Relaxed structures from a DFT study of interstitial H in amorphous Ga2O3

They can include metastable forms and reference structures, such as a clean host or a free molecule. Learned potentials proposed many of the starting structures, and made any amorphous part.

A periodic cell (72 Ga, 1 H and 108 O atoms, charge +1), relaxed in r2SCAN:
181
Lattice="12.8758 0 0 0 12.8758 0 0 0 12.8758" pbc="T T T"
O 0.015 3.07 0.039
O 2.943 3.466 0.148
Ga 1.123 7.616 0.111
Ga 11.052 9.506 0.085
O 1.7 0.778 0.163
O 7.916 6.239 0.292
O 2.549 8.9 0.254
O 1.183 11.058 0.348
Ga 11.287 2.249 0.726
Ga 3.867 7.831 0.839
O 12.576 8.658 0.788
Ga 1.502 2.448 0.883
Ga 4.729 3.148 0.909
O 2.595 6.485 0.876
O 11.996 0.496 1.036
O 8.281 12.139 0.964
O 4.67 1.261 1.133
O 10.744 4.366 1.203
Ga 6.74 7.399 1.19
Ga 6.978 10.806 1.155
O 6.314 4.14 1.288
O 7.6 9.044 1.336
O 9.481 2.119 1.439
Ga 12.204 5.442 1.527
O 10.444 9.446 1.866
Ga 1.299 10.6 2.113
Ga 8.797 0.572 2.178
Ga 2.638 5.19 2.189
O 4.823 8.668 2.184
O 5.594 11.481 2.156
O 3.836 3.764 2.509
O 0.801 4.845 2.506
Ga 5.514 0.423 2.586
O 11.399 6.747 2.572
Ga 11.946 8.508 2.599
O 1.548 2.327 2.746
O 11.692 2.383 2.662
Ga 8.887 9.21 2.747
O 2.829 11.244 2.745
O 6.319 6.502 2.788
Ga 11.945 0.253 2.881
O 7.162 1.194 2.884
Ga 6.967 4.742 2.877
Ga 9.957 3.247 3.023
O 0.962 8.885 2.979
O 8.792 4.771 3.076
Ga 4.324 10.363 3.096
O 12.82 11.428 3.16
O 10.13 12.802 3.312
O 3.396 6.334 3.475
O 8.016 10.619 3.471
Ga 0.104 3.368 3.552
O 8.864 7.567 3.626
Ga 10.079 6.036 3.705
Ga 4.929 7.432 3.747
Ga 3.176 2.47 3.775
O 4.416 1.018 3.944
O 11.158 4.44 4.079
O 6.375 3.679 4.273
O 9.213 2.176 4.435
O 11.386 9.134 4.368
Ga 1.953 8.462 4.474
O 3.741 8.873 4.458
O 12.236 0.889 4.657
Ga 7.357 2.032 4.709
O 6.204 8.463 4.738
Ga 12.576 10.491 4.781
O 4.722 11.231 4.828
Ga 7.96 11.454 5.026
Ga 10.355 0.748 5.081
Ga 7.703 7.493 5.086
O 2.279 1.389 5.157
O 3.078 3.842 5.205
Ga 3.19 5.667 5.249
O 7.003 0.221 5.28
O 0.365 3.81 5.332
Ga 3.62 12.784 5.325
O 1.751 6.898 5.413
O 10.68 6.51 5.454
O 5.019 6.111 5.601
O 1.097 9.576 5.676
Ga 5.128 9.671 5.726
Ga 10.535 8.311 5.81
Ga 0.585 0.182 5.947
Ga 11.796 4.946 5.862
O 7.777 5.762 5.867
O 9.44 12.046 5.928
Ga 6.271 4.554 5.958
O 8.709 8.654 6.136
O 12.099 11.652 6.103
O 2.124 11.943 6.068
Ga 1.694 2.837 6.188
O 7.073 2.873 6.519
O 6.833 10.7 6.506
O 10.298 1.383 6.894
Ga 6.361 12.576 6.934
O 4.611 0.202 7.041
O 0.534 1.569 7.151
O 12.8 5.967 7.231
Ga 1.363 7.086 7.238
O 4.564 8.709 7.177
Ga 1.912 10.383 7.216
O 11.267 9.116 7.264
O 10.951 4.227 7.429
O 3.013 6.133 7.474
Ga 5.026 6.898 7.525
Ga 8.291 6.176 7.642
Ga 7.54 9.226 7.649
Ga 9.396 12.811 7.631
O 6.903 7.424 7.704
O 5.305 4.899 7.801
Ga 11.736 10.852 7.82
O 2.353 3.177 7.884
O 7.654 0.411 8.053
Ga 7.631 2.351 8.197
Ga 10.913 2.539 8.166
O 1.465 8.639 8.211
O 0.613 11.306 8.178
Ga 3.397 4.564 8.305
O 9.874 6.676 8.331
O 3.461 10.757 8.29
Ga 11.521 5.679 8.574
O 7.807 4.656 8.67
O 10.613 12.055 8.724
Ga 3.851 12.547 8.671
Ga 1.191 1.979 8.882
Ga 10.559 8.499 8.939
O 8.915 9.29 8.877
Ga 4.563 9.339 9.029
O 6.419 9.931 9.123
O 2.247 0.403 9.238
O 9.245 2.396 9.179
O 12.226 2.238 9.386
O 6.196 2.592 9.363
H 8.459 4.573 9.382
O 4.747 7.444 9.428
O 11.918 7.367 9.502
Ga 5.873 4.399 9.565
O 11.726 9.938 9.662
Ga 0.481 8.936 9.828
Ga 1.042 11.983 9.805
O 5.259 12.593 9.896
O 3.97 4.348 10.015
O 12.244 4.901 10.168
Ga 7.878 9.759 10.381
O 1.494 2.914 10.507
O 1.546 10.384 10.55
Ga 10.793 11.791 10.656
O 8.954 11.13 10.809
O 12.636 12.724 10.838
Ga 5.748 1.579 10.879
O 6.413 5.536 10.886
Ga 5.784 7.282 10.928
O 4.261 9.695 10.861
Ga 12.557 3.224 10.989
Ga 9.119 2.05 11.053
O 7.453 8.098 11.076
O 3.913 1.456 11.24
Ga 3.167 3.175 11.202
Ga 12.146 6.477 11.179
O 0.805 7.708 11.167
Ga 5.204 11.242 11.165
O 7.42 1.061 11.419
O 9.91 0.444 11.519
O 10.246 6.039 11.558
O 10.766 2.909 11.747
O 8.403 3.722 11.784
O 10.012 8.659 11.766
O 5.524 3.224 12.003
Ga 8.903 7.27 11.958
Ga 2.595 10.344 12.037
Ga 8.297 12.387 11.972
O 6.731 10.989 12.132
O 11.373 11.149 12.344
Ga 6.876 4.52 12.421
Ga 9.944 4.475 12.433
O 3.862 11.666 12.412
Ga 12.87 12.341 12.666
Ga 3.454 0.501 12.789
O 5.352 7.334 12.768
O 12.871 6.064 12.855

A periodic cell (72 Ga, 1 H and 108 O atoms, charge +1), relaxed in HSE06:
181
Lattice="12.8758 0 0 0 12.8758 0 0 0 12.8758" pbc="T T T"
O 0.018 3.065 0.032
O 2.945 3.458 0.14
Ga 1.116 7.622 0.103
Ga 11.057 9.503 0.103
O 1.705 0.782 0.17
O 2.547 8.894 0.222
O 7.915 6.245 0.286
O 1.175 11.063 0.357
Ga 11.296 2.258 0.74
Ga 3.864 7.84 0.822
O 12.585 8.665 0.806
Ga 1.504 2.449 0.881
Ga 4.727 3.149 0.905
O 2.593 6.498 0.886
O 11.998 0.5 1.043
O 8.273 12.152 0.965
O 4.668 1.266 1.139
O 10.757 4.365 1.191
Ga 6.744 7.404 1.177
Ga 6.974 10.818 1.164
O 6.306 4.15 1.287
O 7.587 9.053 1.347
O 9.492 2.127 1.453
Ga 12.204 5.449 1.524
O 10.444 9.435 1.877
Ga 1.288 10.604 2.121
Ga 8.791 0.584 2.173
Ga 2.64 5.202 2.195
O 4.804 8.68 2.174
O 5.598 11.489 2.173
O 3.825 3.766 2.498
O 0.802 4.854 2.5
Ga 5.512 0.432 2.592
O 11.402 6.746 2.574
Ga 11.948 8.505 2.61
O 1.55 2.346 2.742
O 11.697 2.388 2.671
Ga 8.882 9.207 2.747
O 2.823 11.238 2.737
O 6.319 6.511 2.771
Ga 11.933 0.244 2.884
O 7.161 1.199 2.888
Ga 6.973 4.75 2.87
Ga 9.962 3.249 3.033
O 0.96 8.893 2.995
O 8.798 4.774 3.068
Ga 4.318 10.375 3.099
O 12.812 11.425 3.168
O 10.119 12.817 3.309
Ga 0.11 3.38 3.544
O 3.418 6.331 3.479
O 8.025 10.614 3.48
O 8.864 7.568 3.632
Ga 10.081 6.037 3.702
Ga 4.93 7.452 3.715
Ga 3.173 2.476 3.773
O 4.407 1.019 3.943
O 11.157 4.444 4.078
O 6.394 3.691 4.274
O 9.214 2.182 4.443
O 11.397 9.129 4.375
Ga 1.96 8.469 4.482
O 3.745 8.876 4.45
O 12.224 0.869 4.659
Ga 7.36 2.039 4.709
O 6.197 8.447 4.739
Ga 12.579 10.487 4.788
O 4.707 11.226 4.837
Ga 7.963 11.462 5.023
Ga 10.35 0.755 5.082
Ga 7.702 7.49 5.088
O 2.285 1.4 5.155
O 3.066 3.853 5.195
Ga 3.211 5.671 5.248
O 7.003 0.225 5.275
O 0.359 3.806 5.325
Ga 3.614 12.791 5.33
O 10.686 6.508 5.446
O 1.785 6.908 5.425
O 5.026 6.092 5.628
O 1.111 9.588 5.676
Ga 5.126 9.663 5.72
Ga 10.533 8.305 5.804
Ga 11.797 4.945 5.86
O 7.779 5.766 5.873
O 9.438 12.063 5.921
Ga 0.574 0.182 5.952
Ga 6.279 4.559 5.96
O 8.709 8.648 6.132
O 12.105 11.641 6.112
O 2.116 11.957 6.071
Ga 1.693 2.842 6.181
O 7.068 2.877 6.52
O 6.84 10.703 6.497
O 10.308 1.379 6.904
Ga 6.361 12.574 6.921
O 4.613 0.191 7.042
O 0.544 1.572 7.144
O 12.806 5.969 7.223
Ga 1.374 7.079 7.244
O 4.583 8.709 7.18
Ga 1.906 10.393 7.22
O 11.262 9.116 7.253
O 10.967 4.224 7.429
O 3.017 6.138 7.5
Ga 5.032 6.895 7.533
Ga 8.293 6.175 7.646
Ga 7.545 9.221 7.638
Ga 9.4 12.812 7.627
O 6.91 7.423 7.698
O 5.302 4.899 7.82
Ga 11.733 10.844 7.826
O 2.348 3.188 7.876
O 7.656 0.414 8.034
Ga 7.623 2.346 8.195
Ga 10.907 2.543 8.169
O 1.453 8.638 8.207
O 0.607 11.304 8.185
Ga 3.4 4.563 8.31
O 9.883 6.668 8.313
O 3.46 10.753 8.281
Ga 11.532 5.676 8.568
O 7.803 4.666 8.673
O 10.589 12.026 8.726
Ga 3.846 12.54 8.669
Ga 1.194 1.982 8.871
Ga 10.568 8.486 8.919
O 8.922 9.271 8.867
Ga 4.577 9.345 9.027
O 6.434 9.927 9.113
O 2.241 0.399 9.234
O 9.237 2.402 9.177
O 12.228 2.238 9.377
O 6.201 2.594 9.367
H 8.457 4.564 9.375
O 4.77 7.454 9.434
O 11.914 7.354 9.498
Ga 5.867 4.396 9.572
O 11.728 9.922 9.651
Ga 0.484 8.937 9.824
Ga 1.034 11.985 9.806
O 5.243 12.593 9.899
O 3.967 4.331 10.018
O 12.241 4.895 10.168
Ga 7.886 9.74 10.357
O 1.49 2.908 10.498
O 1.54 10.39 10.551
Ga 10.779 11.781 10.662
O 4.261 9.716 10.846
O 8.947 11.098 10.839
O 12.626 12.707 10.844
Ga 5.748 1.584 10.88
O 6.404 5.524 10.897
Ga 5.801 7.274 10.93
Ga 9.115 2.04 11.049
Ga 12.556 3.218 10.982
O 7.468 8.091 11.075
O 3.919 1.458 11.25
Ga 3.157 3.164 11.199
Ga 12.139 6.472 11.174
O 0.786 7.71 11.164
Ga 5.194 11.253 11.175
O 7.416 1.055 11.409
O 9.888 0.427 11.498
O 10.241 6.018 11.548
O 10.768 2.889 11.749
O 8.409 3.708 11.8
O 10.04 8.627 11.796
O 5.536 3.213 12.011
Ga 8.915 7.258 11.958
Ga 2.582 10.357 12.039
Ga 8.278 12.377 11.97
O 6.711 11.018 12.153
O 11.367 11.141 12.346
Ga 6.883 4.506 12.424
Ga 9.956 4.458 12.424
O 3.847 11.672 12.41
Ga 12.854 12.335 12.67
Ga 3.454 0.507 12.796
O 5.355 7.354 12.762
O 12.859 6.08 12.855

A periodic cell (72 Ga and 108 O atoms), relaxed in r2SCAN:
180
Lattice="12.8758 0 0 0 12.8758 0 0 0 12.8758" pbc="T T T"
O 0.031 3.075 0.044
O 2.958 3.47 0.149
Ga 1.119 7.625 0.116
Ga 11.031 9.514 0.1
O 1.711 0.777 0.164
O 7.908 6.249 0.304
O 2.548 8.904 0.257
O 1.182 11.057 0.347
Ga 11.292 2.258 0.723
O 12.562 8.661 0.791
Ga 1.522 2.451 0.878
Ga 4.736 3.15 0.922
O 2.59 6.488 0.878
Ga 3.863 7.832 0.856
O 12.007 0.502 1.037
O 8.283 12.137 0.972
O 4.666 1.261 1.141
O 10.755 4.357 1.199
Ga 6.726 7.405 1.197
Ga 6.978 10.807 1.16
O 6.311 4.154 1.283
O 7.591 9.048 1.36
O 9.495 2.108 1.453
Ga 12.204 5.442 1.529
O 10.431 9.444 1.882
Ga 1.299 10.595 2.111
Ga 8.804 0.565 2.193
Ga 2.637 5.199 2.201
O 4.822 8.661 2.199
O 5.594 11.476 2.163
O 3.838 3.774 2.517
O 0.799 4.849 2.513
Ga 5.515 0.417 2.591
O 11.392 6.745 2.57
Ga 11.939 8.508 2.606
O 1.558 2.332 2.745
O 11.703 2.384 2.665
O 2.831 11.23 2.743
O 6.31 6.506 2.789
Ga 8.875 9.21 2.776
Ga 11.956 0.264 2.883
O 7.163 1.195 2.877
Ga 6.971 4.753 2.872
Ga 9.96 3.243 3.03
O 0.962 8.881 2.975
O 8.799 4.77 3.067
Ga 4.325 10.35 3.108
O 12.824 11.43 3.159
O 10.147 12.796 3.321
O 3.37 6.353 3.481
O 8.037 10.638 3.496
Ga 0.112 3.368 3.558
Ga 10.073 6.037 3.712
O 8.862 7.568 3.655
Ga 3.183 2.48 3.78
Ga 4.939 7.418 3.794
O 4.42 1.023 3.946
O 11.156 4.438 4.087
O 6.368 3.69 4.254
O 9.215 2.165 4.433
O 11.394 9.136 4.374
Ga 1.961 8.463 4.47
O 3.749 8.872 4.476
O 12.252 0.893 4.658
Ga 7.351 2.028 4.706
O 6.227 8.485 4.745
Ga 12.579 10.497 4.782
O 4.715 11.235 4.826
Ga 10.364 0.742 5.092
Ga 7.71 7.492 5.14
Ga 7.965 11.446 5.069
O 2.293 1.402 5.163
O 3.074 3.858 5.203
O 6.992 0.21 5.264
O 0.368 3.813 5.338
Ga 3.177 5.684 5.266
Ga 3.63 12.791 5.334
O 10.696 6.517 5.449
O 1.721 6.907 5.411
O 5.011 6.162 5.559
O 1.107 9.589 5.669
Ga 5.163 9.697 5.739
Ga 10.53 8.313 5.814
Ga 11.798 4.95 5.87
O 7.789 5.754 5.858
Ga 0.587 0.192 5.958
Ga 6.296 4.543 5.96
O 9.434 12.079 5.965
O 8.715 8.707 6.129
O 12.098 11.659 6.102
O 2.127 11.956 6.077
Ga 1.706 2.848 6.195
O 7.046 2.836 6.475
O 6.828 10.717 6.536
O 10.367 1.395 6.888
O 4.613 0.205 7.042
Ga 6.388 12.654 6.956
O 0.559 1.577 7.163
O 12.786 5.973 7.246
Ga 1.347 7.09 7.241
O 4.588 8.719 7.178
Ga 1.906 10.389 7.217
O 11.271 9.126 7.262
O 10.958 4.221 7.433
O 2.993 6.14 7.457
Ga 5.05 6.906 7.502
Ga 9.39 0.017 7.669
O 5.26 4.913 7.73
Ga 8.271 6.035 7.716
O 6.932 7.396 7.692
Ga 7.547 9.21 7.663
Ga 11.716 10.87 7.824
O 2.367 3.197 7.888
O 7.661 0.502 8.055
Ga 10.954 2.539 8.184
Ga 7.692 2.554 8.21
O 1.449 8.646 8.211
O 0.602 11.312 8.179
Ga 3.415 4.585 8.316
O 9.864 6.678 8.298
O 3.455 10.751 8.291
O 7.729 4.519 8.565
Ga 11.49 5.678 8.582
O 10.61 12.08 8.734
Ga 3.857 12.54 8.668
Ga 1.233 2.001 8.897
Ga 10.548 8.491 8.922
O 8.918 9.297 8.891
Ga 4.57 9.336 9.03
O 6.423 9.915 9.138
O 2.255 0.402 9.242
O 9.314 2.303 9.177
O 6.178 2.583 9.341
O 12.276 2.25 9.399
O 4.755 7.442 9.419
Ga 6.003 4.432 9.466
O 11.901 7.372 9.511
O 11.712 9.945 9.66
Ga 0.465 8.948 9.827
Ga 1.037 11.993 9.802
O 5.263 12.577 9.888
O 4.032 4.379 10.003
O 12.245 4.91 10.173
Ga 7.886 9.758 10.399
O 1.542 2.948 10.52
O 1.537 10.393 10.55
Ga 10.785 11.806 10.663
Ga 5.759 1.591 10.849
O 8.943 11.153 10.806
O 12.636 12.729 10.845
O 6.426 5.534 10.88
Ga 5.781 7.264 10.927
O 4.249 9.698 10.86
Ga 9.132 2.059 11.047
Ga 12.592 3.24 10.998
O 7.443 8.099 11.084
O 3.923 1.458 11.223
Ga 3.24 3.212 11.197
Ga 12.146 6.481 11.185
O 0.795 7.722 11.17
Ga 5.206 11.238 11.165
O 7.419 1.066 11.42
O 9.915 0.453 11.55
O 10.259 6.062 11.597
O 10.788 2.918 11.743
O 9.964 8.69 11.791
O 8.408 3.68 11.861
O 5.507 3.218 12.016
Ga 8.89 7.27 11.969
Ga 2.597 10.346 12.032
Ga 8.294 12.403 11.981
O 6.728 10.985 12.141
O 11.372 11.149 12.347
Ga 6.867 4.508 12.403
Ga 9.948 4.476 12.426
O 3.862 11.671 12.409
Ga 12.871 12.342 12.668
Ga 3.465 0.514 12.772
O 5.341 7.342 12.768
O 0.003 6.068 12.861

A periodic cell (72 Ga, 1 H and 108 O atoms, net moment 1 μB), relaxed in r2SCAN:
181
Lattice="12.8758 0 0 0 12.8758 0 0 0 12.8758" pbc="T T T"
O 12.747 6.178 0.014
O 1.683 0.82 0.136
O 0.035 3.152 0.08
Ga 1.094 7.642 0.136
O 2.964 3.506 0.199
Ga 11.109 9.487 0.177
O 7.928 6.222 0.347
O 2.552 8.907 0.251
O 1.226 11.098 0.335
Ga 11.321 2.235 0.73
Ga 3.864 7.826 0.833
Ga 1.516 2.475 0.889
O 2.576 6.485 0.857
O 12.689 8.803 0.943
O 12.009 0.482 1.034
Ga 4.741 3.132 0.966
O 8.296 12.061 0.977
O 4.631 1.246 1.161
O 10.721 4.356 1.203
Ga 6.753 7.393 1.221
Ga 6.943 10.777 1.154
O 6.336 4.105 1.327
O 7.59 9.045 1.4
O 9.512 2.065 1.457
Ga 12.192 5.415 1.532
O 10.412 9.393 1.912
Ga 1.255 10.485 2.069
Ga 8.835 0.499 2.161
Ga 2.639 5.179 2.166
O 4.804 8.635 2.203
O 5.565 11.441 2.164
O 0.804 4.838 2.499
Ga 5.483 0.374 2.579
O 3.85 3.767 2.555
O 11.403 6.724 2.591
O 11.72 2.373 2.653
Ga 11.938 8.481 2.68
O 2.777 11.148 2.736
O 7.159 1.15 2.783
O 1.555 2.33 2.751
O 6.3 6.476 2.796
Ga 8.857 9.246 2.843
Ga 11.974 0.232 2.886
Ga 6.987 4.748 2.897
Ga 9.985 3.224 3.014
O 8.807 4.743 3.098
O 0.957 8.837 3.088
Ga 4.287 10.318 3.132
O 12.816 11.39 3.148
O 10.164 12.78 3.32
O 3.363 6.324 3.469
Ga 0.105 3.371 3.566
O 8.859 7.542 3.643
O 8.023 10.666 3.583
Ga 10.086 6.014 3.715
Ga 3.166 2.459 3.79
Ga 4.916 7.407 3.773
O 4.409 1.004 3.944
O 11.176 4.404 4.087
O 6.409 3.653 4.293
O 9.22 2.159 4.432
O 11.377 9.135 4.402
Ga 7.374 2.012 4.503
O 3.756 8.849 4.5
Ga 1.974 8.454 4.551
O 12.245 0.896 4.656
O 6.203 8.394 4.749
Ga 12.592 10.484 4.79
O 4.7 11.212 4.828
Ga 10.353 0.697 5.099
Ga 7.696 7.419 5.11
O 6.92 0.304 5.243
O 2.265 1.39 5.163
O 3.104 3.819 5.239
Ga 3.171 5.644 5.229
Ga 7.785 11.447 5.189
O 0.398 3.831 5.339
Ga 3.61 12.754 5.319
O 10.735 6.48 5.443
O 1.773 6.883 5.481
O 4.98 6.084 5.595
O 1.088 9.576 5.728
Ga 10.542 8.269 5.822
Ga 5.199 9.676 5.772
Ga 11.826 4.944 5.898
O 7.741 5.678 5.869
Ga 0.575 0.2 5.963
Ga 6.202 4.52 6.002
O 9.324 12.116 5.969
O 12.055 11.672 6.077
O 2.103 11.948 6.074
Ga 1.7 2.837 6.213
O 8.738 8.521 6.171
O 6.817 10.477 6.482
O 6.822 2.695 6.607
Ga 6.285 0.828 6.877
O 10.37 1.386 6.901
O 4.535 0.362 7.007
O 0.55 1.576 7.187
O 4.542 8.694 7.205
O 11.262 9.148 7.246
O 12.807 5.977 7.281
Ga 1.371 7.093 7.31
Ga 1.894 10.403 7.252
O 11 4.208 7.458
O 3.014 6.196 7.606
Ga 5.001 6.892 7.558
Ga 7.529 9.152 7.625
Ga 9.32 0.037 7.659
Ga 8.278 6.053 7.69
O 6.897 7.35 7.729
O 5.234 4.883 7.784
Ga 11.668 10.902 7.801
O 2.282 3.276 7.913
O 7.652 0.665 8.093
Ga 11.015 2.516 8.188
O 0.56 11.339 8.169
Ga 7.797 2.658 8.344
O 9.882 6.659 8.268
O 1.44 8.671 8.255
O 3.47 10.798 8.273
Ga 3.38 4.606 8.395
H 4.265 2.061 8.613
O 7.726 4.542 8.551
Ga 11.524 5.669 8.633
O 10.495 12.038 8.727
Ga 3.887 12.584 8.652
Ga 1.245 2.019 8.937
Ga 10.521 8.478 8.855
O 8.89 9.279 8.873
Ga 4.551 9.339 9.036
O 2.255 0.414 9.248
O 9.405 2.358 9.248
O 6.399 9.889 9.161
O 12.314 2.3 9.437
O 6.257 2.615 9.451
Ga 5.988 4.45 9.509
O 4.794 7.447 9.488
O 11.881 7.414 9.489
O 11.657 9.984 9.664
Ga 0.42 8.982 9.844
Ga 1.032 12.013 9.79
O 5.262 12.61 9.905
O 4.047 4.396 10.064
O 12.259 5.009 10.261
Ga 7.829 9.741 10.356
O 1.525 10.415 10.534
O 1.565 2.981 10.559
Ga 10.811 11.67 10.649
O 4.208 9.73 10.85
O 12.605 12.7 10.833
Ga 5.772 1.564 10.908
O 6.487 5.517 10.919
Ga 12.616 3.332 11.024
Ga 5.856 7.253 10.958
O 9.041 10.879 11.031
Ga 9.156 1.969 11.084
O 0.668 7.822 11.236
O 7.542 8.092 11.15
Ga 5.182 11.257 11.158
O 3.926 1.465 11.262
Ga 3.258 3.22 11.25
Ga 11.909 6.663 11.261
O 7.428 0.972 11.436
O 10.078 5.847 11.386
O 9.898 0.329 11.487
O 10.809 2.833 11.777
O 8.382 3.547 11.927
O 10.457 8.217 11.937
Ga 8.943 7.178 11.977
Ga 2.591 10.349 12.016
Ga 8.31 12.294 11.982
O 5.502 3.204 12.063
O 6.701 10.968 12.132
Ga 9.924 4.38 12.422
Ga 6.887 4.463 12.443
O 11.403 11.099 12.373
O 3.86 11.674 12.421
Ga 12.874 12.334 12.655
Ga 3.432 0.503 12.785
O 5.373 7.351 12.78

A periodic cell (72 Ga, 1 H and 108 O atoms, net moment 1 μB), relaxed in HSE06:
181
Lattice="12.8758 0 0 0 12.8758 0 0 0 12.8758" pbc="T T T"
O 12.753 6.174 0.007
O 0.039 3.134 0.07
Ga 1.094 7.64 0.123
O 1.691 0.814 0.152
O 2.965 3.494 0.19
O 2.553 8.894 0.216
Ga 11.113 9.471 0.185
O 7.928 6.232 0.342
O 1.208 11.088 0.346
Ga 11.331 2.236 0.738
Ga 3.864 7.832 0.82
Ga 1.518 2.47 0.887
O 2.582 6.492 0.862
O 12.687 8.782 0.947
O 12.01 0.48 1.043
Ga 4.74 3.131 0.96
O 8.288 12.073 0.975
O 4.632 1.248 1.165
O 10.738 4.353 1.196
Ga 6.758 7.398 1.212
Ga 6.941 10.787 1.158
O 6.327 4.118 1.326
O 7.58 9.054 1.411
O 9.524 2.072 1.468
Ga 12.195 5.424 1.528
O 10.415 9.383 1.917
Ga 1.253 10.505 2.088
Ga 8.832 0.509 2.155
Ga 2.641 5.186 2.166
O 4.789 8.646 2.194
O 5.574 11.447 2.182
O 3.841 3.766 2.541
O 0.806 4.846 2.492
Ga 5.481 0.381 2.584
O 11.41 6.723 2.594
O 1.557 2.347 2.748
O 11.728 2.374 2.66
Ga 11.943 8.478 2.684
O 2.784 11.155 2.728
O 7.159 1.151 2.786
O 6.304 6.483 2.784
Ga 8.858 9.243 2.842
Ga 11.961 0.228 2.893
Ga 6.992 4.755 2.89
Ga 9.993 3.227 3.018
O 8.813 4.746 3.09
O 0.958 8.854 3.095
Ga 4.286 10.328 3.138
O 12.812 11.393 3.162
O 10.153 12.795 3.319
O 3.383 6.322 3.466
Ga 0.11 3.384 3.558
O 8.862 7.543 3.649
O 8.037 10.659 3.597
Ga 10.09 6.013 3.712
Ga 4.918 7.424 3.746
Ga 3.163 2.462 3.786
O 4.402 1.005 3.943
O 11.177 4.407 4.083
O 6.429 3.663 4.294
O 9.219 2.167 4.435
O 11.389 9.127 4.406
Ga 7.377 2.017 4.497
O 3.759 8.854 4.488
Ga 1.98 8.461 4.554
O 12.232 0.877 4.661
O 6.196 8.377 4.752
Ga 12.594 10.479 4.798
O 4.687 11.208 4.84
Ga 10.346 0.709 5.1
Ga 7.696 7.415 5.111
O 6.922 0.314 5.245
O 2.272 1.398 5.16
O 3.089 3.828 5.222
Ga 3.189 5.647 5.217
Ga 7.79 11.454 5.189
O 0.391 3.826 5.333
Ga 3.607 12.762 5.328
O 10.743 6.477 5.435
O 1.807 6.892 5.492
O 4.983 6.066 5.617
O 1.104 9.587 5.725
Ga 10.542 8.262 5.817
Ga 5.204 9.671 5.77
Ga 11.828 4.943 5.896
O 7.741 5.681 5.875
Ga 0.566 0.199 5.967
Ga 6.207 4.524 6.007
O 9.321 12.137 5.966
O 12.064 11.66 6.088
O 2.096 11.96 6.078
Ga 1.701 2.841 6.205
O 8.741 8.507 6.171
O 6.828 10.464 6.467
O 6.81 2.705 6.611
Ga 6.282 0.844 6.872
O 10.376 1.387 6.91
O 4.538 0.366 7.014
O 0.563 1.579 7.18
O 4.557 8.694 7.207
O 11.255 9.145 7.239
O 12.811 5.982 7.274
Ga 1.381 7.089 7.316
Ga 1.888 10.412 7.255
O 11.017 4.207 7.458
O 3.014 6.207 7.643
Ga 5.001 6.89 7.567
Ga 7.531 9.144 7.618
Ga 9.324 0.043 7.659
Ga 8.275 6.052 7.693
O 6.899 7.347 7.724
O 5.228 4.888 7.801
Ga 11.666 10.894 7.807
O 2.29 3.278 7.904
O 7.656 0.68 8.077
Ga 11.008 2.522 8.195
O 1.422 8.673 8.249
O 0.554 11.335 8.178
Ga 7.79 2.663 8.349
O 9.885 6.647 8.261
O 3.468 10.795 8.264
Ga 3.377 4.609 8.404
O 7.716 4.545 8.55
H 4.242 2.062 8.624
Ga 11.532 5.669 8.626
O 10.48 12.019 8.724
Ga 3.882 12.575 8.651
Ga 10.526 8.465 8.841
Ga 1.248 2.021 8.924
O 8.893 9.256 8.866
Ga 4.567 9.345 9.034
O 2.248 0.41 9.246
O 6.413 9.888 9.151
O 9.398 2.366 9.25
O 12.316 2.294 9.43
O 6.254 2.617 9.454
Ga 5.98 4.447 9.515
O 11.873 7.403 9.49
O 4.813 7.457 9.494
O 11.655 9.973 9.657
Ga 0.419 8.984 9.841
Ga 1.024 12.013 9.794
O 5.247 12.609 9.909
O 4.04 4.381 10.069
O 12.25 4.999 10.257
Ga 7.838 9.725 10.338
O 1.561 2.978 10.546
O 1.517 10.419 10.539
Ga 10.796 11.662 10.65
O 4.207 9.75 10.835
O 12.595 12.678 10.843
Ga 5.774 1.571 10.91
O 6.475 5.506 10.93
Ga 12.614 3.323 11.016
Ga 5.866 7.246 10.962
O 9.019 10.883 11.02
Ga 9.157 1.964 11.084
O 7.549 8.086 11.147
Ga 3.244 3.208 11.246
O 0.656 7.819 11.228
Ga 5.175 11.266 11.166
O 3.933 1.467 11.271
Ga 11.912 6.652 11.256
O 7.427 0.973 11.428
O 10.086 5.844 11.402
O 9.884 0.319 11.477
O 10.811 2.821 11.78
O 8.392 3.544 11.938
O 10.454 8.212 11.947
Ga 8.949 7.173 11.976
Ga 2.582 10.356 12.017
Ga 8.295 12.293 11.978
O 5.517 3.192 12.07
O 6.686 10.99 12.149
Ga 9.936 4.369 12.421
Ga 6.892 4.45 12.444
O 11.384 11.083 12.374
O 3.846 11.676 12.42
Ga 12.85 12.314 12.662
Ga 3.434 0.506 12.791
O 5.378 7.367 12.777
